Relaxed structures: BaHf0.75Ti0.25O3/LaAl0.5Y0.5O3 on PrScO3(001)

Each layer is strained to the substrate's lattice, and an alloy is one ordered cell. In a superlattice, the layers' middles were held while the interfaces relaxed.

Bulk LaAl0.5Y0.5O3, strained in its (001) plane, started from a⁻a⁻c⁺ tilts (LaAl0.5Y0.5O3), relaxed in r2SCAN:
{"group": "P2_1/c", "cell": {"a": 5.708, "b": 5.708, "c": 9.814, "beta": 124.85}, "sites": [["Al", "2b", 0.5, 0, 0], ["La", "4e", 0.2625, 0.0363, 0.2521], ["O", "4e", 0.1747, 0.0257, 0.7689], ["O", "4e", 0.2816, 0.6946, 0.5498], ["O", "4e", 0.361, 0.2252, 0.5513], ["Y", "2c", 0, 0, 0.5]]}

Bulk LaAl0.5Y0.5O3, strained in its (001) plane, started from a⁻a⁻c⁻ tilts (LaAl0.5Y0.5O3), relaxed in r2SCAN:
{"group": "P-1", "cell": {"a": 5.598, "b": 5.652, "c": 5.708, "alpha": 61.1, "beta": 60.79, "gamma": 60.98}, "sites": [["Al", "1a", 0, 0, 0], ["La", "2i", 0.2578, 0.2464, 0.2329], ["O", "2i", 0.1324, 0.7779, 0.3301], ["O", "2i", 0.2652, 0.695, 0.841], ["O", "2i", 0.2991, 0.165, 0.8129], ["Y", "1h", 0.5, 0.5, 0.5]]}

A superlattice of the two layers (6 Al, 11 Ba, 8 Hf, 13 La, 72 O, 3 Ti and 7 Y atoms), relaxed in r2SCAN:
120
Lattice="5.708 0 0 0 5.708 0 0.3235 -0.0001 49.2549" pbc="T T T"
Hf 5.631 0.016 0.013
Y 2.858 2.906 0.016
O 3.88 0.982 0.131
O 4.757 3.896 0.133
O 0.114 0.023 2.123
Ba 5.683 2.827 2.254
O 2.746 2.866 2.301
Ba 2.847 5.692 2.256
O 4.261 1.47 4.206
Ti 2.826 2.843 4.234
O 4.223 4.259 4.206
Hf 5.706 5.696 4.24
O 1.491 1.418 4.286
O 1.421 4.204 4.286
Ba 5.698 2.847 6.279
O 2.869 2.853 6.271
Ba 2.853 5.702 6.28
O 5.687 5.707 6.301
Hf 5.708 0 8.393
O 4.105 1.253 8.393
O 1.253 1.603 8.393
Hf 2.854 2.854 8.393
O 4.455 4.105 8.393
O 1.603 4.455 8.393
Ba 2.854 0 10.54
O 5.708 0 10.505
Ba 5.708 2.854 10.54
O 2.854 2.854 10.552
Hf 5.708 0 12.59
O 1.492 1.441 12.589
O 4.267 1.492 12.59
Ti 2.854 2.854 12.59
O 1.441 4.216 12.589
O 4.216 4.267 12.59
Ba 2.854 0 14.639
O 2.854 2.854 14.627
Ba 5.708 2.854 14.639
O 5.708 0 14.674
O 4.109 1.257 16.819
O 1.246 1.604 16.775
Hf 2.845 2.853 16.784
O 4.452 4.104 16.814
O 1.604 4.457 16.754
Hf 5.711 5.703 16.798
Ba 5.708 2.849 18.928
O 2.768 2.863 18.938
Ba 2.85 5.707 18.932
O 5.77 5.68 18.917
O 4.27 1.483 20.85
O 4.188 4.285 20.927
Hf 5.694 0.009 21.031
Ti 2.898 2.867 20.978
O 1.516 1.389 21.124
O 1.475 4.259 21.156
O 3.059 2.705 22.877
O 5.347 0.005 23.08
La 2.861 0.126 23.059
Ba 5.755 2.903 23.066
O 1.665 4.64 24.694
O 1.247 1.476 24.846
Y 2.902 2.844 25.101
Al 5.823 5.7 25.104
O 4.28 1.121 25.39
O 4.689 4.176 25.426
O 0.574 0.076 26.976
La 5.729 2.664 27.074
La 2.97 5.529 27.067
O 2.388 3.029 27.247
O 4.016 1.294 28.668
O 4.468 3.962 28.707
Y 5.783 0.002 29.118
Al 2.942 2.866 29.111
O 1.405 1.755 29.498
O 1.857 4.428 29.538
O 3.497 2.699 30.975
La 2.894 0.209 31.112
La 5.874 3.064 31.143
O 5.27 5.561 31.287
O 1.206 1.569 32.735
O 1.65 4.597 32.746
Al 5.833 0 33.148
Y 2.979 2.854 33.148
O 4.307 1.111 33.549
O 4.751 4.139 33.561
O 0.685 0.147 35.009
La 5.798 2.647 35.144
La 3.063 5.501 35.178
O 2.468 3.001 35.314
O 4.109 1.285 36.762
O 4.554 3.965 36.773
Y 5.882 0 37.175
Al 3.028 2.854 37.175
O 1.502 1.743 37.576
O 1.947 4.423 37.587
O 3.589 2.707 39.035
La 2.994 0.207 39.171
La 0.259 3.061 39.205
O 5.371 5.561 39.34
O 1.313 1.568 40.762
O 1.747 4.591 40.777
Al 5.934 0.004 41.168
Y 3.078 2.856 41.178
O 4.412 1.119 41.574
O 4.845 4.147 41.59
O 0.796 0.15 42.991
La 5.9 2.655 43.151
La 3.169 5.505 43.188
O 2.565 3.004 43.326
O 4.221 1.301 44.764
O 4.652 3.969 44.771
Y 5.999 0 45.117
Al 3.117 2.871 45.176
O 1.606 1.737 45.555
O 2.037 4.424 45.562
O 3.657 2.721 47.042
La 3.102 0.272 47.144
La 0.317 3.065 47.156
O 5.477 5.572 47.236
O 1.38 1.673 48.823
O 1.963 4.648 48.808
